Relaxed surfaces of LaSi2 (P6/mmm)

Miller indices refer to the conventional cell with roughly a = 4.2 Å, c = 4.4 Å. A slab's termination, or an adsorbate's site, needn't be the most stable one. Unless it was free, the lattice is the bulk crystal's, which may come from another functional.

A (10-11) slab (6 La and 12 Si atoms), relaxed in r2SCAN:
18
Lattice="4.1179 0 0 2.059 5.6894 0 0 0 30.4596" pbc="T T F"
Si 2.059 1.1 7.854
La 4.118 3.441 8.375
Si 4.118 0.091 8.523
Si 2.059 4.54 10.621
La 2.059 1.216 11.082
Si 4.118 3.65 11.438
Si 4.118 2.268 13.401
La 2.059 4.678 13.841
Si 2.059 1.417 14.275
Si 2.059 0.004 16.184
La 4.118 2.432 16.619
Si 2.059 4.842 17.058
Si 2.059 3.46 19.022
La 2.059 0.205 19.378
Si 4.118 2.57 19.839
Si 4.118 1.33 21.936
La 2.059 3.669 22.084
Si 2.059 0.321 22.605

A (11-20) slab (8 La and 16 Si atoms), relaxed in r2SCAN:
24
Lattice="4.433 0 0 0 7.1324 0 0 0 30.0527" pbc="T T F"
Si 2.216 2.355 7.866
Si 2.216 4.777 7.866
La 0 0 7.968
Si 2.216 1.195 9.917
La 0 3.566 9.901
Si 2.216 5.938 9.917
La 0 0 12.013
Si 2.216 2.379 11.978
Si 2.216 4.754 11.978
Si 2.216 1.176 14.018
La 0 3.566 14.016
Si 2.216 5.956 14.018
La 0 0 16.036
Si 2.216 2.39 16.035
Si 2.216 4.743 16.035
La 0 3.566 18.04
Si 2.216 1.187 18.075
Si 2.216 5.945 18.075
Si 2.216 2.371 20.136
Si 2.216 4.761 20.136
La 0 0 20.152
La 0 3.566 22.084
Si 2.216 1.211 22.187
Si 2.216 5.921 22.187

A (11-22) slab (20 La and 40 Si atoms), relaxed in r2SCAN:
60
Lattice="6.0505 0 0 0 14.2648 0 0 0 30.7252" pbc="T T F"
Si 3.1 1.169 7.936
Si 3.1 13.095 7.936
La 0.019 0 8.01
Si 1.513 2.394 9.197
Si 1.513 11.871 9.197
Si 1.724 4.744 9.337
Si 1.724 9.521 9.337
La 4.643 3.512 9.445
La 4.643 10.753 9.445
Si 0.163 5.924 10.67
Si 0.163 8.341 10.67
La 3.244 0 10.938
Si 0.255 1.197 10.888
La 3.231 7.132 10.878
Si 0.255 13.068 10.888
Si 4.839 2.399 12.339
Si 4.93 4.776 12.339
Si 4.93 9.488 12.339
Si 4.839 11.865 12.339
La 1.827 3.566 12.381
La 1.827 10.699 12.381
Si 3.473 5.947 13.817
Si 3.473 8.317 13.817
La 0.428 0 13.879
Si 3.47 1.193 13.884
La 0.431 7.132 13.863
Si 3.47 13.071 13.884
Si 2.069 2.389 15.363
La 5.094 3.577 15.363
Si 2.069 4.768 15.363
Si 2.069 9.497 15.363
La 5.094 10.688 15.363
Si 2.069 11.876 15.363
La 3.711 0 16.846
Si 0.668 1.193 16.841
Si 0.668 13.071 16.841
Si 0.665 5.947 16.909
La 3.707 7.132 16.862
Si 0.665 8.317 16.909
La 2.311 3.566 18.344
La 2.311 10.699 18.344
Si 5.35 2.399 18.386
Si 5.259 4.776 18.386
Si 5.259 9.488 18.386
Si 5.35 11.865 18.386
La 0.894 0 19.787
Si 3.884 1.197 19.837
La 0.907 7.132 19.847
Si 3.884 13.068 19.837
Si 3.975 5.924 20.055
Si 3.975 8.341 20.055
La 5.546 3.512 21.28
La 5.546 10.753 21.28
Si 2.414 4.744 21.388
Si 2.414 9.521 21.388
Si 2.625 2.394 21.528
Si 2.625 11.871 21.528
La 4.119 0 22.715
Si 1.039 1.169 22.789
Si 1.039 13.095 22.789

A (21-31) slab (10 La and 20 Si atoms), relaxed in r2SCAN:
30
Lattice="6.0505 0 0 -0.9561 8.3432 0 0 0 27.6763" pbc="T T F"
Si 2.137 7.904 7.927
La 3.254 2.67 8.221
Si 3.309 5.85 8.242
Si 0.228 2.283 9.066
La 0.375 5.481 9.375
Si 1.483 0.256 9.497
Si 3.467 4.975 10.436
La 3.676 8.163 10.652
Si 4.813 3.014 10.804
Si 0.704 7.732 11.741
La 1.83 2.556 11.954
Si 1.948 5.738 12.083
Si 4.919 2.103 13.005
La 5.067 5.293 13.196
Si 0.143 0.14 13.399
Si 2.149 4.833 14.277
La 2.319 8.024 14.48
Si 3.423 2.871 14.671
Si -0.612 7.578 15.594
La 0.462 2.417 15.723
Si 0.632 5.584 15.935
Si 3.529 1.959 16.872
La 3.711 5.153 17.024
Si 3.919 8.342 17.24
Si 0.809 4.717 18.18
La 0.961 7.835 18.301
Si 2.064 2.69 18.61
Si 4.077 7.467 19.434
La 5.088 2.303 19.455
Si 5.25 5.413 19.75
